Relaxed structures from a DFT study of interstitial B at the ⟨100⟩ edge dislocation in Mo (Im-3m)

They can include metastable forms and reference structures, such as a clean host or a free molecule. Learned potentials proposed many of the starting structures, and made any amorphous part.

The defect in the dipole's cell (BMo588), relaxed in PBEsol with the first 380 atoms held:
589
Lattice="33.1361 0 0 0.0801 30.9729 2.2131 0 0 8.8525" pbc="T T T"
Mo 2.434 0.115 2.214
Mo 5.752 0.269 2.214
Mo 12.323 0.321 2.215
Mo 9.05 0.395 2.215
Mo 30.522 2.029 2.214
Mo 0.67 2.172 2.214
Mo 3.99 2.324 2.214
Mo 14.122 2.3 2.215
Mo 7.349 2.524 2.214
Mo 10.694 2.629 2.215
Mo 22.416 4.029 2.215
Mo 25.617 4.036 2.215
Mo 19.206 4.133 2.215
Mo 28.83 4.128 2.214
Mo 15.973 4.303 2.215
Mo 32.056 4.253 2.214
Mo 2.166 4.386 2.214
Mo 5.458 4.538 2.214
Mo 12.685 4.525 2.216
Mo 8.857 4.796 2.215
Mo 24.039 6.228 2.215
Mo 20.884 6.273 2.215
Mo 27.196 6.273 2.215
Mo 17.724 6.394 2.215
Mo 30.359 6.372 2.214
Mo 0.39 6.494 2.215
Mo 3.573 6.622 2.215
Mo 11.289 6.626 2.218
Mo 14.548 6.554 2.215
Mo 6.757 6.777 2.215
Mo 19.416 8.543 2.215
Mo 22.511 8.459 2.215
Mo 25.614 8.457 2.215
Mo 28.721 8.528 2.214
Mo 31.82 8.642 2.214
Mo 16.344 8.687 2.215
Mo 1.76 8.773 2.214
Mo 13.34 8.846 2.216
Mo 4.787 8.926 2.214
Mo 7.712 9.121 2.216
Mo 10.466 9.086 2.216
Mo 21.018 10.728 2.215
Mo 24.078 10.677 2.214
Mo 27.144 10.715 2.214
Mo 30.202 10.817 2.214
Mo 17.98 10.856 2.215
Mo 0.104 10.951 2.214
Mo 14.979 11.032 2.215
Mo 3.113 11.105 2.214
Mo 12.019 11.245 2.215
Mo 6.087 11.284 2.215
Mo 9.059 11.44 2.216
Mo 25.606 12.921 2.214
Mo 19.54 13.039 2.215
Mo 28.644 13.005 2.214
Mo 31.664 13.139 2.214
Mo 16.539 13.212 2.215
Mo 1.531 13.295 2.214
Mo 13.554 13.409 2.215
Mo 4.524 13.46 2.214
Mo 7.526 13.598 2.215
Mo 10.556 13.59 2.215
Mo 30.127 15.33 2.214
Mo 33.128 15.487 2.214
Mo 2.993 15.645 2.214
Mo 15.066 15.583 2.214
Mo 6.005 15.781 2.215
Mo 9.036 15.83 2.215
Mo 12.066 15.757 2.214
Mo 31.589 17.68 2.214
Mo 1.456 17.835 2.215
Mo 4.477 17.969 2.215
Mo 10.555 18.044 2.214
Mo 7.514 18.054 2.215
Mo 33.016 20.023 2.215
Mo 2.918 20.157 2.215
Mo 12.102 20.246 2.214
Mo 5.977 20.26 2.215
Mo 9.043 20.297 2.214
Mo 1.3 22.333 2.214
Mo 4.4 22.446 2.214
Mo 7.506 22.517 2.214
Mo 10.61 22.515 2.213
Mo 2.761 24.602 2.214
Mo 5.925 24.702 2.214
Mo 9.081 24.747 2.214
Mo 1.064 26.721 2.214
Mo 4.29 26.847 2.214
Mo 7.504 26.938 2.214
Mo 10.705 26.945 2.214
Mo 32.45 28.802 2.214
Mo 2.599 28.945 2.214
Mo 5.874 29.08 2.214
Mo 12.366 29.101 2.214
Mo 9.124 29.161 2.214
Mo 0.778 0.038 4.427
Mo 4.091 0.192 4.427
Mo 13.983 0.196 4.428
Mo 7.407 0.346 4.428
Mo 10.68 0.395 4.428
Mo 28.881 1.958 4.428
Mo 32.161 2.1 4.427
Mo 2.322 2.247 4.427
Mo 15.801 2.174 4.428
Mo 5.661 2.414 4.427
Mo 12.339 2.514 4.428
Mo 9 2.595 4.428
Mo 24.013 4.018 4.428
Mo 20.811 4.069 4.428
Mo 27.222 4.077 4.428
Mo 17.583 4.215 4.428
Mo 30.44 4.188 4.428
Mo 0.538 4.319 4.428
Mo 14.342 4.405 4.428
Mo 3.791 4.456 4.427
Mo 7.144 4.661 4.428
Mo 10.455 4.899 4.429
Mo 22.459 6.238 4.428
Mo 25.615 6.241 4.428
Mo 19.301 6.326 4.428
Mo 28.774 6.317 4.427
Mo 31.938 6.432 4.428
Mo 16.128 6.475 4.428
Mo 1.97 6.557 4.427
Mo 12.932 6.615 4.43
Mo 5.148 6.69 4.428
Mo 8.415 6.878 4.427
Mo 24.06 8.447 4.428
Mo 20.96 8.493 4.428
Mo 27.167 8.486 4.428
Mo 17.872 8.609 4.428
Mo 30.271 8.582 4.427
Mo 0.225 8.705 4.427
Mo 3.281 8.844 4.428
Mo 14.824 8.769 4.429
Mo 11.86 8.926 4.429
Mo 6.259 9.002 4.428
Mo 9.098 9.301 4.43
Mo 22.546 10.692 4.428
Mo 25.611 10.685 4.427
Mo 19.496 10.786 4.428
Mo 28.675 10.76 4.427
Mo 16.474 10.94 4.428
Mo 31.725 10.88 4.427
Mo 1.613 11.026 4.427
Mo 13.495 11.123 4.428
Mo 4.602 11.191 4.428
Mo 7.555 11.398 4.428
Mo 10.557 11.389 4.429
Mo 24.086 12.912 4.427
Mo 21.05 12.973 4.428
Mo 27.127 12.953 4.427
Mo 18.036 13.118 4.428
Mo 30.156 13.068 4.427
Mo 0.031 13.216 4.427
Mo 15.046 13.31 4.428
Mo 3.028 13.378 4.427
Mo 6.022 13.54 4.428
Mo 12.062 13.508 4.428
Mo 9.043 13.622 4.428
Mo 31.628 15.407 4.428
Mo 1.492 15.567 4.427
Mo 4.498 15.715 4.428
Mo 13.567 15.676 4.427
Mo 7.518 15.821 4.428
Mo 10.553 15.811 4.428
Mo 33.089 17.759 4.428
Mo 2.965 17.906 4.428
Mo 5.994 18.022 4.428
Mo 12.071 18.002 4.427
Mo 9.035 18.062 4.428
Mo 1.396 20.094 4.428
Mo 4.446 20.214 4.428
Mo 7.51 20.289 4.427
Mo 10.575 20.283 4.427
Mo 2.85 22.392 4.428
Mo 5.954 22.488 4.427
Mo 9.06 22.527 4.427
Mo 1.182 24.542 4.427
Mo 4.346 24.657 4.427
Mo 7.506 24.734 4.427
Mo 10.661 24.736 4.427
Mo 2.68 26.786 4.427
Mo 5.898 26.898 4.427
Mo 9.107 26.956 4.427
Mo 0.96 28.874 4.427
Mo 4.24 29.016 4.427
Mo 7.503 29.132 4.427
Mo 10.745 29.151 4.428
Mo 32.342 30.936 4.427
Mo 2.434 0.115 6.641
Mo 5.753 0.269 6.64
Mo 12.323 0.321 6.641
Mo 9.05 0.395 6.641
Mo 30.522 2.029 6.641
Mo 0.67 2.172 6.641
Mo 3.99 2.324 6.64
Mo 14.122 2.3 6.641
Mo 7.349 2.524 6.641
Mo 10.694 2.629 6.641
Mo 22.416 4.029 6.641
Mo 25.617 4.036 6.641
Mo 19.206 4.133 6.641
Mo 28.83 4.128 6.641
Mo 15.973 4.303 6.641
Mo 32.056 4.253 6.641
Mo 2.166 4.386 6.641
Mo 5.458 4.538 6.64
Mo 12.685 4.525 6.642
Mo 8.857 4.797 6.641
Mo 24.039 6.228 6.641
Mo 20.884 6.273 6.641
Mo 27.196 6.273 6.641
Mo 17.724 6.394 6.641
Mo 30.359 6.372 6.64
Mo 0.39 6.494 6.641
Mo 3.573 6.622 6.641
Mo 11.289 6.626 6.643
Mo 14.548 6.554 6.642
Mo 6.757 6.777 6.641
Mo 19.416 8.543 6.641
Mo 22.511 8.459 6.641
Mo 25.614 8.457 6.641
Mo 28.721 8.528 6.641
Mo 31.82 8.642 6.64
Mo 16.344 8.687 6.642
Mo 1.76 8.773 6.64
Mo 13.34 8.846 6.643
Mo 4.787 8.926 6.641
Mo 7.712 9.121 6.642
Mo 10.466 9.086 6.643
Mo 21.018 10.728 6.641
Mo 24.078 10.677 6.641
Mo 27.144 10.715 6.64
Mo 30.202 10.817 6.64
Mo 17.98 10.856 6.641
Mo 0.104 10.951 6.64
Mo 14.979 11.032 6.641
Mo 3.113 11.105 6.64
Mo 12.019 11.245 6.641
Mo 6.087 11.284 6.641
Mo 9.059 11.44 6.642
Mo 25.606 12.921 6.64
Mo 19.54 13.039 6.641
Mo 28.644 13.005 6.64
Mo 31.664 13.139 6.64
Mo 16.539 13.212 6.641
Mo 1.531 13.295 6.64
Mo 13.554 13.409 6.641
Mo 4.524 13.46 6.64
Mo 7.526 13.598 6.641
Mo 10.556 13.59 6.641
Mo 30.127 15.33 6.64
Mo 33.128 15.487 6.64
Mo 2.993 15.645 6.641
Mo 15.066 15.583 6.64
Mo 6.005 15.781 6.641
Mo 9.036 15.83 6.641
Mo 12.066 15.757 6.641
Mo 31.589 17.68 6.641
Mo 1.456 17.835 6.641
Mo 4.477 17.969 6.641
Mo 10.555 18.044 6.64
Mo 7.514 18.054 6.641
Mo 33.016 20.023 6.641
Mo 2.918 20.157 6.641
Mo 12.102 20.246 6.64
Mo 5.977 20.26 6.641
Mo 9.043 20.297 6.64
Mo 1.3 22.333 6.641
Mo 4.4 22.446 6.641
Mo 7.506 22.517 6.64
Mo 10.61 22.515 6.64
Mo 2.761 24.602 6.641
Mo 5.925 24.702 6.64
Mo 9.081 24.747 6.64
Mo 1.064 26.721 6.64
Mo 4.29 26.847 6.64
Mo 7.504 26.938 6.64
Mo 10.705 26.945 6.64
Mo 32.45 28.802 6.641
Mo 2.599 28.945 6.64
Mo 5.874 29.08 6.64
Mo 12.366 29.101 6.641
Mo 9.124 29.161 6.64
Mo 0.778 0.038 8.854
Mo 4.091 0.192 8.854
Mo 13.983 0.196 8.854
Mo 7.407 0.346 8.854
Mo 10.68 0.395 8.855
Mo 28.881 1.958 8.855
Mo 32.161 2.1 8.854
Mo 2.322 2.247 8.854
Mo 15.801 2.174 8.855
Mo 5.661 2.414 8.854
Mo 12.339 2.514 8.855
Mo 9 2.595 8.855
Mo 24.013 4.018 8.855
Mo 20.811 4.069 8.854
Mo 27.222 4.077 8.854
Mo 17.583 4.215 8.854
Mo 30.44 4.188 8.854
Mo 0.538 4.319 8.854
Mo 14.341 4.405 8.855
Mo 3.791 4.456 8.854
Mo 7.144 4.661 8.855
Mo 10.456 4.897 8.856
Mo 22.459 6.238 8.855
Mo 25.615 6.241 8.855
Mo 19.301 6.326 8.855
Mo 28.774 6.317 8.854
Mo 31.938 6.432 8.855
Mo 16.128 6.475 8.855
Mo 1.97 6.557 8.854
Mo 12.932 6.615 8.857
Mo 5.148 6.69 8.855
Mo 8.415 6.878 8.854
Mo 24.06 8.447 8.855
Mo 20.96 8.493 8.855
Mo 27.167 8.486 8.854
Mo 17.872 8.609 8.855
Mo 30.271 8.582 8.854
Mo 0.225 8.705 8.854
Mo 3.281 8.844 8.854
Mo 14.824 8.769 8.856
Mo 11.86 8.926 8.856
Mo 6.259 9.002 8.855
Mo 9.098 9.301 8.856
Mo 22.546 10.692 8.854
Mo 25.611 10.685 8.854
Mo 19.496 10.786 8.855
Mo 28.675 10.76 8.854
Mo 16.474 10.94 8.855
Mo 31.725 10.88 8.854
Mo 1.613 11.026 8.854
Mo 13.495 11.123 8.855
Mo 4.602 11.192 8.854
Mo 7.555 11.398 8.854
Mo 10.557 11.389 8.855
Mo 24.086 12.912 8.854
Mo 21.05 12.973 8.854
Mo 27.127 12.953 8.854
Mo 18.036 13.118 8.855
Mo 30.156 13.068 8.854
Mo 0.031 13.216 8.854
Mo 15.046 13.31 8.855
Mo 3.028 13.378 8.854
Mo 6.022 13.54 8.855
Mo 12.062 13.508 8.855
Mo 9.043 13.622 8.855
Mo 31.628 15.407 8.854
Mo 1.492 15.567 8.854
Mo 4.498 15.715 8.855
Mo 13.567 15.676 8.854
Mo 7.518 15.821 8.855
Mo 10.553 15.811 8.854
Mo 33.089 17.759 8.855
Mo 2.965 17.906 8.854
Mo 5.994 18.022 8.855
Mo 12.071 18.002 8.854
Mo 9.035 18.062 8.854
Mo 1.396 20.094 8.855
Mo 4.446 20.214 8.854
Mo 7.51 20.289 8.854
Mo 10.575 20.283 8.854
Mo 2.85 22.392 8.854
Mo 5.954 22.488 8.854
Mo 9.06 22.527 8.854
Mo 1.182 24.542 8.854
Mo 4.346 24.657 8.854
Mo 7.506 24.734 8.854
Mo 10.661 24.736 8.853
Mo 2.68 26.786 8.854
Mo 5.898 26.898 8.854
Mo 9.107 26.956 8.854
Mo 0.96 28.874 8.854
Mo 4.24 29.016 8.854
Mo 7.503 29.132 8.854
Mo 10.745 29.151 8.854
Mo 32.342 30.936 8.854
Mo 15.677 0.064 2.215
Mo 23.996 1.812 2.215
Mo 20.755 1.87 2.214
Mo 27.247 1.898 2.215
Mo 17.471 2.063 2.215
Mo 22.566 12.93 2.214
Mo 24.085 15.147 2.213
Mo 21.057 15.217 2.213
Mo 27.114 15.197 2.214
Mo 18.054 15.386 2.214
Mo 22.565 17.389 2.213
Mo 25.591 17.384 2.214
Mo 28.594 17.516 2.215
Mo 19.563 17.552 2.209
Mo 16.577 17.757 2.214
Mo 13.578 17.933 2.214
Mo 24.056 19.552 2.221
Mo 21.09 19.716 2.215
Mo 27.029 19.697 2.215
Mo 18.129 19.931 2.212
Mo 30.006 19.869 2.215
Mo 15.134 20.117 2.214
Mo 22.636 21.889 2.215
Mo 25.408 21.859 2.218
Mo 28.337 22.048 2.215
Mo 19.755 22.112 2.198
Mo 31.363 22.199 2.215
Mo 16.764 22.285 2.211
Mo 13.699 22.431 2.213
Mo 26.396 24.203 2.208
Mo 21.83 24.336 2.178
Mo 18.567 24.417 2.212
Mo 29.563 24.35 2.212
Mo 32.735 24.478 2.214
Mo 15.393 24.581 2.214
Mo 12.235 24.703 2.214
Mo 24.315 26.196 2.207
Mo 20.43 26.446 2.218
Mo 27.685 26.441 2.213
Mo 30.964 26.589 2.214
Mo 17.148 26.669 2.215
Mo 13.913 26.842 2.214
Mo 22.439 28.328 2.229
Mo 25.788 28.464 2.211
Mo 18.999 28.67 2.213
Mo 29.141 28.656 2.214
Mo 15.65 28.911 2.215
Mo 20.799 30.646 2.212
Mo 24.071 30.579 2.213
Mo 27.373 30.71 2.214
Mo 17.444 30.91 2.214
Mo 30.69 30.862 2.214
Mo 22.375 1.821 4.428
Mo 25.617 1.845 4.427
Mo 19.116 1.959 4.427
Mo 22.569 15.166 4.427
Mo 25.603 15.157 4.427
Mo 19.553 15.293 4.428
Mo 28.622 15.26 4.427
Mo 16.559 15.482 4.428
Mo 24.078 17.358 4.428
Mo 27.097 17.441 4.427
Mo 21.057 17.456 4.427
Mo 30.091 17.597 4.428
Mo 18.069 17.652 4.427
Mo 15.081 17.853 4.427
Mo 22.563 19.578 4.427
Mo 25.559 19.585 4.428
Mo 19.593 19.795 4.427
Mo 28.518 19.785 4.427
Mo 31.508 19.947 4.428
Mo 16.632 20.03 4.427
Mo 13.619 20.187 4.427
Mo 23.987 21.738 4.427
Mo 21.17 21.929 4.426
Mo 26.857 21.974 4.427
Mo 29.843 22.13 4.427
Mo 18.269 22.198 4.426
Mo 32.897 22.267 4.428
Mo 15.239 22.366 4.426
Mo 12.158 22.482 4.427
B 22.543 23.697 4.426
Mo 24.807 24.122 4.427
Mo 20.189 24.335 4.424
Mo 28.01 24.283 4.427
Mo 31.163 24.416 4.428
Mo 16.988 24.499 4.427
Mo 13.817 24.649 4.427
Mo 22.746 25.982 4.426
Mo 26.035 26.35 4.427
Mo 29.348 26.521 4.427
Mo 18.767 26.568 4.427
Mo 32.588 26.655 4.427
Mo 15.533 26.76 4.427
Mo 12.308 26.906 4.427
Mo 24.132 28.387 4.426
Mo 20.782 28.457 4.427
Mo 27.48 28.57 4.428
Mo 30.806 28.731 4.428
Mo 17.316 28.799 4.427
Mo 14.005 29.013 4.428
Mo 22.442 30.573 4.427
Mo 25.72 30.633 4.428
Mo 19.138 30.774 4.427
Mo 29.036 30.788 4.428
Mo 15.677 0.063 6.641
Mo 23.996 1.813 6.641
Mo 20.755 1.87 6.641
Mo 27.247 1.898 6.641
Mo 17.472 2.062 6.641
Mo 22.566 12.931 6.641
Mo 24.085 15.147 6.641
Mo 21.057 15.216 6.641
Mo 27.114 15.197 6.64
Mo 18.054 15.386 6.641
Mo 22.565 17.389 6.641
Mo 25.591 17.384 6.642
Mo 28.594 17.516 6.641
Mo 19.563 17.552 6.645
Mo 16.577 17.757 6.64
Mo 13.578 17.933 6.641
Mo 24.056 19.552 6.633
Mo 21.09 19.716 6.64
Mo 27.029 19.697 6.64
Mo 18.129 19.931 6.643
Mo 30.006 19.869 6.641
Mo 15.135 20.117 6.64
Mo 22.637 21.889 6.639
Mo 25.409 21.859 6.636
Mo 28.337 22.048 6.641
Mo 31.363 22.199 6.641
Mo 16.764 22.285 6.641
Mo 13.699 22.431 6.641
Mo 26.396 24.202 6.646
Mo 18.567 24.417 6.64
Mo 29.563 24.35 6.642
Mo 32.735 24.479 6.641
Mo 15.393 24.58 6.639
Mo 12.235 24.703 6.64
Mo 24.313 26.195 6.646
Mo 20.43 26.446 6.634
Mo 27.685 26.441 6.643
Mo 30.964 26.589 6.641
Mo 17.148 26.669 6.639
Mo 13.913 26.842 6.641
Mo 22.439 28.328 6.626
Mo 25.787 28.463 6.644
Mo 18.999 28.67 6.641
Mo 29.141 28.656 6.641
Mo 15.65 28.911 6.64
Mo 20.799 30.646 6.641
Mo 24.071 30.579 6.641
Mo 27.373 30.71 6.642
Mo 17.444 30.91 6.641
Mo 30.69 30.862 6.641
Mo 19.756 22.113 6.653
Mo 21.829 24.333 6.673
Mo 22.374 1.821 8.853
Mo 25.617 1.844 8.854
Mo 19.116 1.959 8.854
Mo 22.569 15.165 8.854
Mo 25.602 15.156 8.854
Mo 19.555 15.293 8.854
Mo 28.622 15.26 8.853
Mo 16.56 15.483 8.854
Mo 24.075 17.363 8.854
Mo 27.095 17.439 8.853
Mo 21.059 17.466 8.853
Mo 30.091 17.597 8.854
Mo 18.071 17.657 8.853
Mo 15.081 17.854 8.853
Mo 22.563 19.603 8.854
Mo 25.558 19.591 8.854
Mo 19.619 19.843 8.853
Mo 28.515 19.783 8.854
Mo 31.507 19.947 8.854
Mo 16.64 20.029 8.853
Mo 13.621 20.187 8.853
Mo 24.018 21.704 8.853
Mo 21.245 22.039 8.853
Mo 26.864 21.976 8.854
Mo 29.844 22.128 8.854
Mo 18.28 22.202 8.852
Mo 32.897 22.267 8.854
Mo 15.239 22.365 8.853
Mo 12.157 22.482 8.853
Mo 24.722 24.115 8.854
Mo 27.99 24.282 8.853
Mo 20.173 24.358 8.851
Mo 31.158 24.415 8.854
Mo 16.982 24.499 8.853
Mo 13.815 24.65 8.853
Mo 22.675 26.076 8.852
Mo 26.002 26.321 8.853
Mo 29.342 26.521 8.854
Mo 18.776 26.57 8.853
Mo 32.588 26.655 8.854
Mo 15.536 26.761 8.854
Mo 12.308 26.907 8.853
Mo 24.124 28.387 8.853
Mo 20.794 28.451 8.852
Mo 27.47 28.566 8.854
Mo 30.804 28.73 8.854
Mo 17.319 28.8 8.853
Mo 14.005 29.014 8.854
Mo 22.441 30.57 8.853
Mo 25.716 30.634 8.854
Mo 19.139 30.774 8.854
Mo 29.033 30.786 8.854
